Relaxed crystal structures

Zn3AlCrN4 (R3m), relaxed in r2SCAN:
{"group": "R3m", "cell": {"a": 3.179, "c": 36.445}, "sites": [["Zn", "3a", 0, 0, 0], ["Zn", "3a", 0, 0, 0.072], ["Zn", "3a", 0, 0, 0.4605], ["Al", "3a", 0, 0, 0.8619], ["Cr", "3a", 0, 0, 0.2673], ["N", "3a", 0, 0, 0.3164], ["N", "3a", 0, 0, 0.5145], ["N", "3a", 0, 0, 0.7646], ["N", "3a", 0, 0, 0.915]]}

Zn3AlCrN4 (P3m1), relaxed in r2SCAN:
{"group": "P3m1", "cell": {"a": 3.211, "c": 10.791}, "sites": [["Cr", "1b", "1/3", "2/3", 0], ["N", "1c", "2/3", "1/3", 0.1016], ["Zn", "1a", 0, 0, 0.1961], ["N", "1a", 0, 0, 0.3801], ["Al", "1c", "2/3", "1/3", 0.4263], ["N", "1c", "2/3", "1/3", 0.6064], ["Zn", "1a", 0, 0, 0.6243], ["Zn", "1c", "2/3", "1/3", 0.805], ["N", "1a", 0, 0, 0.8901]]}

Zn3AlCrN4 (P1), relaxed in r2SCAN:
{"group": "P1", "cell": {"a": 30.06, "b": 5.476, "c": 5.107, "alpha": 90.06, "beta": 88.15, "gamma": 88.46}, "sites": [["Zn", "1a", 0, 0.333, 0], ["Zn", "1a", -0.0093, 0.6485, 0.4717], ["N", "1a", -0.0186, 0.3047, 0.3803], ["N", "1a", 0.0001, 0.6687, 0.86], ["Cr", "1a", 0.0469, 0.8119, 0.9699], ["Zn", "1a", 0.0412, 0.1453, 0.4673], ["N", "1a", 0.0433, 0.8061, 0.3074], ["N", "1a", 0.0467, 0.1136, 0.8582], ["Zn", "1a", 0.0997, 0.3041, 0.9627], ["Zn", "1a", 0.0978, 0.6457, 0.4624], ["N", "1a", 0.1008, 0.2949, 0.3577], ["N", "1a", 0.0953, 0.6561, 0.8564], ["Zn", "1a", 0.1522, 0.8062, 0.9532], ["Cr", "1a", 0.1499, 0.1367, 0.4422], ["N", "1a", 0.1517, 0.8315, 0.348], ["N", "1a", 0.1561, 0.1511, 0.7968], ["Cr", "1a", 0.2051, 0.2889, 0.9416], ["Zn", "1a", 0.2052, 0.6308, 0.442], ["N", "1a", 0.1998, 0.2829, 0.3049], ["N", "1a", 0.2083, 0.6144, 0.8378], ["Cr", "1a", 0.2573, 0.783, 0.9413], ["Zn", "1a", 0.2584, 0.122, 0.4278], ["N", "1a", 0.2611, 0.7733, 0.2927], ["N", "1a", 0.2576, 0.1141, 0.8323], ["Al", "1a", 0.3104, 0.2804, 0.9292], ["Al", "1a", 0.3114, 0.6091, 0.4184], ["N", "1a", 0.3133, 0.289, 0.2957], ["N", "1a", 0.3096, 0.6117, 0.7979], ["Al", "1a", 0.3613, 0.7751, 0.9143], ["Al", "1a", 0.3618, 0.105, 0.4134], ["N", "1a", 0.3626, 0.7753, 0.291], ["N", "1a", 0.3606, 0.1032, 0.7907], ["Al", "1a", 0.4125, 0.2635, 0.9037], ["Al", "1a", 0.413, 0.5933, 0.4045], ["N", "1a", 0.4138, 0.2651, 0.2806], ["N", "1a", 0.4118, 0.593, 0.7816], ["Al", "1a", 0.4629, 0.7595, 0.8894], ["Al", "1a", 0.464, 0.0881, 0.3999], ["N", "1a", 0.4648, 0.7566, 0.2682], ["N", "1a", 0.4611, 0.0793, 0.7675], ["Zn", "1a", 0.5159, 0.2468, 0.8788], ["Cr", "1a", 0.5171, 0.5855, 0.3917], ["N", "1a", 0.5168, 0.2542, 0.2829], ["N", "1a", 0.5133, 0.5952, 0.7445], ["Zn", "1a", 0.5692, 0.7375, 0.8727], ["Cr", "1a", 0.5692, 0.0794, 0.3722], ["N", "1a", 0.5662, 0.7538, 0.2697], ["N", "1a", 0.5744, 0.0855, 0.7336], ["Cr", "1a", 0.6243, 0.2313, 0.8522], ["Zn", "1a", 0.6223, 0.5625, 0.364], ["N", "1a", 0.6183, 0.2173, 0.2089], ["N", "1a", 0.6227, 0.5363, 0.7583], ["Zn", "1a", 0.6767, 0.7214, 0.8525], ["Zn", "1a", 0.6748, 1.0647, 0.3521], ["N", "1a", 0.6794, 0.7122, 0.2457], ["N", "1a", 0.6732, 0.0713, 0.7471], ["Zn", "1a", 0.7321, 0.2198, 0.8325], ["Cr", "1a", 0.7278, 0.5581, 0.3415], ["N", "1a", 0.7275, 0.2562, 0.2268], ["N", "1a", 0.7313, 0.561, 0.6778], ["Zn", "1a", 0.7848, 0.7132, 0.8247], ["Zn", "1a", 0.7756, 1.044, 0.3504], ["N", "1a", 0.7747, 0.7026, 0.2167], ["N", "1a", 0.7928, 1.0546, 0.7204], ["Zn", "1a", 0.8383, 0.5941, 0.2575], ["Zn", "1a", 0.828, 0.2174, 0.9769], ["Zn", "1a", 0.852, 0.1586, 0.4678], ["Zn", "1a", 0.8697, 0.5522, 0.7485], ["Zn", "1a", 0.9349, 0.2111, 0.6598], ["Zn", "1a", 0.9362, 0.7728, 0.9145], ["Zn", "1a", 0.908, 0.7931, 0.4036], ["Zn", "1a", 0.9286, 0.172, 0.1623]]}

Zn3AlCrN4 (P1), relaxed in r2SCAN:
{"group": "P1", "cell": {"a": 4.45, "b": 4.478, "c": 41.925, "alpha": 92.03, "beta": 90.02, "gamma": 89.93}, "sites": [["Zn", "1a", 0, 0, 0], ["Zn", "1a", 0.494, 0.515, 0.0009], ["Cr", "1a", -0.0228, 0.5364, 0.0548], ["Zn", "1a", 0.4761, 0.0387, 0.0541], ["Zn", "1a", -0.0226, 0.0542, 0.1085], ["Zn", "1a", 0.4778, 0.554, 0.1079], ["Cr", "1a", 0.4777, 0.0716, 0.1614], ["Zn", "1a", -0.0221, 0.5716, 0.1616], ["Cr", "1a", -0.0221, 0.0894, 0.215], ["Zn", "1a", 0.4779, 0.5893, 0.2146], ["Cr", "1a", -0.022, 0.6069, 0.2677], ["Zn", "1a", 0.478, 0.1072, 0.2686], ["Al", "1a", -0.0219, 0.1244, 0.3203], ["Al", "1a", 0.4781, 0.6245, 0.3206], ["Al", "1a", -0.0217, 0.6413, 0.3712], ["Al", "1a", 0.4783, 0.1414, 0.3716], ["Al", "1a", -0.0216, 0.1583, 0.4225], ["Al", "1a", 0.4784, 0.6582, 0.4221], ["Al", "1a", -0.0215, 0.6752, 0.4734], ["Al", "1a", 0.4785, 0.1751, 0.473], ["Cr", "1a", -0.0214, 0.1926, 0.5259], ["Zn", "1a", 0.4786, 0.6924, 0.5252], ["Cr", "1a", -0.0212, 0.7102, 0.5788], ["Zn", "1a", 0.4788, 0.2102, 0.5787], ["Zn", "1a", -0.0211, 0.2277, 0.6317], ["Zn", "1a", 0.4789, 0.728, 0.6325], ["Cr", "1a", 0.479, 0.2456, 0.6856], ["Zn", "1a", -0.021, 0.7455, 0.6856], ["Zn", "1a", -0.0211, 0.2627, 0.7388], ["Zn", "1a", 0.4792, 0.7635, 0.7388], ["Cr", "1a", -0.0207, 0.7806, 0.7922], ["Zn", "1a", 0.4795, 0.2829, 0.7925], ["Zn", "1a", -0.0109, 0.2994, 0.8459], ["Zn", "1a", 0.505, 0.828, 0.8465], ["Zn", "1a", 0.0331, 0.5203, 0.902], ["Zn", "1a", 0.5221, 0.2969, 0.8816], ["Zn", "1a", 0.0423, 0.0111, 0.9368], ["Zn", "1a", 0.5394, 0.8122, 0.9095], ["Zn", "1a", 0.0316, 0.5276, 0.9647], ["Zn", "1a", 0.5399, 0.3006, 0.9446], ["N", "1a", 0.1981, 0.3057, 0.0286], ["N", "1a", 0.7539, 0.7558, 0.0296], ["N", "1a", 0.2015, 0.7689, 0.0785], ["N", "1a", 0.7532, 0.3186, 0.0786], ["N", "1a", 0.2529, 0.2931, 0.137], ["N", "1a", 0.7026, 0.8339, 0.1371], ["N", "1a", 0.2328, 0.8664, 0.188], ["N", "1a", 0.7229, 0.2945, 0.188], ["N", "1a", 0.197, 0.3514, 0.2414], ["N", "1a", 0.7589, 0.845, 0.2414], ["N", "1a", 0.2156, 0.8495, 0.2954], ["N", "1a", 0.7406, 0.3828, 0.2954], ["N", "1a", 0.2305, 0.3799, 0.3459], ["N", "1a", 0.726, 0.8859, 0.3459], ["N", "1a", 0.2274, 0.8998, 0.3968], ["N", "1a", 0.7293, 0.3997, 0.3968], ["N", "1a", 0.2306, 0.4198, 0.4477], ["N", "1a", 0.7263, 0.9136, 0.4477], ["N", "1a", 0.2166, 0.9505, 0.4982], ["N", "1a", 0.7406, 0.4163, 0.4982], ["N", "1a", 0.1961, 0.4538, 0.5523], ["N", "1a", 0.7613, 0.9489, 0.5523], ["N", "1a", 0.2076, 0.9419, 0.603], ["N", "1a", 0.7501, 0.4945, 0.603], ["N", "1a", 0.2545, 0.4603, 0.6613], ["N", "1a", 0.7035, 1.0148, 0.6613], ["N", "1a", 0.2554, 1.0295, 0.71], ["N", "1a", 0.7027, 0.4778, 0.71], ["N", "1a", 0.2026, 0.5488, 0.7681], ["N", "1a", 0.7549, 0.9975, 0.7682], ["N", "1a", 0.2032, 1.0121, 0.8173], ["N", "1a", 0.7537, 0.5676, 0.8172]]}

Zn3AlCrN4 (P2/m), relaxed in r2SCAN:
{"group": "P2/m", "cell": {"a": 5.57, "b": 3.187, "c": 10.851, "beta": 90.37}, "sites": [["Cr", "1a", 0, 0, 0], ["Cr", "1e", 0.5, 0.5, 0], ["N", "2m", 0.3364, 0, 0.1034], ["N", "2n", 0.8325, 0.5, 0.1084], ["Zn", "2m", 0.6611, 0, 0.1985], ["Zn", "2n", 0.1753, 0.5, 0.1913], ["N", "2m", 0.6519, 0, 0.3945], ["N", "2n", 0.188, 0.5, 0.3733], ["Al", "2m", 0.3248, 0, 0.4207], ["Zn", "2n", 0.8465, 0.5, 0.3873]]}

Zn3AlCrN4 (P21/c), relaxed in r2SCAN:
{"group": "P2_1/a", "cell": {"a": 5.531, "b": 6.413, "c": 10.857, "beta": 89.77}, "sites": [["Cr", "4e", 0.2487, 0.1246, 0.0019], ["N", "4e", 0.0798, 0.8779, 0.102], ["N", "4e", 0.0853, 0.3739, 0.1103], ["Zn", "4e", 0.4105, 0.8672, 0.1909], ["Zn", "4e", 0.42, 0.3795, 0.1992], ["N", "4e", 0.3998, 0.8541, 0.3724], ["N", "4e", 0.4287, 0.3849, 0.3943], ["Al", "4e", 0.0855, 0.8651, 0.4218], ["Zn", "4e", 0.0758, 0.39, 0.3867]]}

Zn3AlCrN4 (P21/c), relaxed in r2SCAN:
{"group": "P2_1/a", "cell": {"a": 5.515, "b": 6.402, "c": 11.074, "beta": 80.17}, "sites": [["Cr", "4e", 0.2478, 0.8747, -0.0022], ["N", "4e", 0.8813, 0.8809, 0.1036], ["N", "4e", 0.8805, 0.371, 0.1083], ["Zn", "4e", 0.5137, 0.869, 0.1904], ["Zn", "4e", 0.5206, 0.3784, 0.199], ["N", "4e", 0.4433, 0.8544, 0.3719], ["N", "4e", 0.463, 0.3845, 0.395], ["Al", "4e", 0.1118, 0.8654, 0.4216], ["Zn", "4e", 0.1123, 0.39, 0.389]]}

Zn3AlCrN4 (P21/c), relaxed in r2SCAN+rVV10:
{"group": "P2_1/a", "cell": {"a": 5.52, "b": 6.4, "c": 10.819, "beta": 89.78}, "sites": [["Cr", "4e", 0.249, 0.1247, 0.0019], ["N", "4e", 0.0798, 0.8779, 0.102], ["N", "4e", 0.0854, 0.3739, 0.1104], ["Zn", "4e", 0.4106, 0.8672, 0.1908], ["Zn", "4e", 0.4202, 0.3797, 0.1993], ["N", "4e", 0.3999, 0.8542, 0.3725], ["N", "4e", 0.4288, 0.3849, 0.394], ["Al", "4e", 0.0856, 0.865, 0.4219], ["Zn", "4e", 0.0759, 0.39, 0.3864]]}

Zn3AlCrN4 (Pmn21), relaxed in r2SCAN:
{"group": "Pmn2_1", "cell": {"a": 3.096, "b": 30.005, "c": 4.514}, "sites": [["Zn", "2a", 0, 0.0158, 0], ["Zn", "2a", 0, 0.1044, 0.1259], ["Zn", "2a", 0, 0.2127, 0.1366], ["Zn", "2a", 0, 0.6277, 0.1359], ["Zn", "2a", 0, 0.7331, 0.1389], ["Zn", "2a", 0, 0.9366, 0.1967], ["Al", "2a", 0, 0.4244, 0.1537], ["Al", "2a", 0, 0.5252, 0.146], ["Cr", "2a", 0, 0.3191, 0.1285], ["Cr", "2a", 0, 0.8387, 0.1257], ["N", "2a", 0, 0.1604, 0.8543], ["N", "2a", 0, 0.2708, 0.918], ["N", "2a", 0, 0.3694, 0.9294], ["N", "2a", 0, 0.4738, 0.8925], ["N", "2a", 0, 0.574, 0.886], ["N", "2a", 0, 0.6815, 0.8562], ["N", "2a", 0, 0.7902, 0.9168], ["N", "2a", 0, 0.8876, 0.9137]]}
